Relaxed surfaces of Zr2S3Se3 (Pm)

Miller indices refer to the conventional cell with roughly a = 5.3 Å, b = 3.7 Å, c = 9.4 Å, beta = 97.5°. A slab's termination, or an adsorbate's site, needn't be the most stable one. Unless it was free, the lattice is the bulk crystal's, which may come from another functional.

A (001) slab (6 S, 6 Se and 4 Zr atoms), relaxed in r2SCAN+rVV10 with the first 6 atoms held:
16
Lattice="3.6922 0 0 0 5.2296 0 0 0 30.4982" pbc="T T F"
Zr 1.846 2.628 11.977
S 0 1.518 13.465
Se 0 3.721 13.715
Se 1.846 5.202 16.783
Se 1.846 2.865 16.907
Zr 0 4.079 18.521
Se 1.846 1.176 7.552
Se 1.846 4.08 7.582
Zr 0 0.024 9.242
S 0 2.642 10.138
S 1.846 0.016 11.077
S 0 1.463 19.419
S 1.846 4.069 20.357
Zr 1.846 1.45 21.26
S 0 0.322 22.721
Se 0 2.517 23.025

A (10-3) slab (12 S, 12 Se and 8 Zr atoms), relaxed in r2SCAN+rVV10 with the first 14 atoms held:
32
Lattice="3.6922 0 0 0 17.2237 0 0 0 28.2833" pbc="T T F"
Zr 1.846 0.309 12.17
Se 1.846 8.369 12.328
Zr 0 3.973 13.077
S 0 13.26 13.137
S 0 1.289 13.727
Se 1.846 5.866 13.783
Se 0 11.27 14.114
S 1.846 15.81 14.342
Zr 1.846 13.127 14.989
Se 1.846 3.964 15.146
Zr 0 16.792 15.895
S 0 8.855 15.956
S 0 14.108 16.546
Se 1.846 1.461 16.601
S 0 4.854 7.476
Se 0 2.837 8.404
S 1.846 7.32 8.718
Zr 1.846 4.673 9.307
S 0 0.459 10.329
Zr 0 8.101 10.279
Se 1.846 10.124 10.738
S 0 5.586 10.935
Se 0 15.675 11.266
S 1.846 2.972 11.532
S 1.846 11.484 17.136
Se 0 6.998 17.172
Zr 1.846 8.982 17.806
Se 1.846 16.756 17.94
Zr 0 12.382 18.758
S 0 9.72 19.392
Se 1.846 14.229 19.618
Se 1.846 12.188 20.768
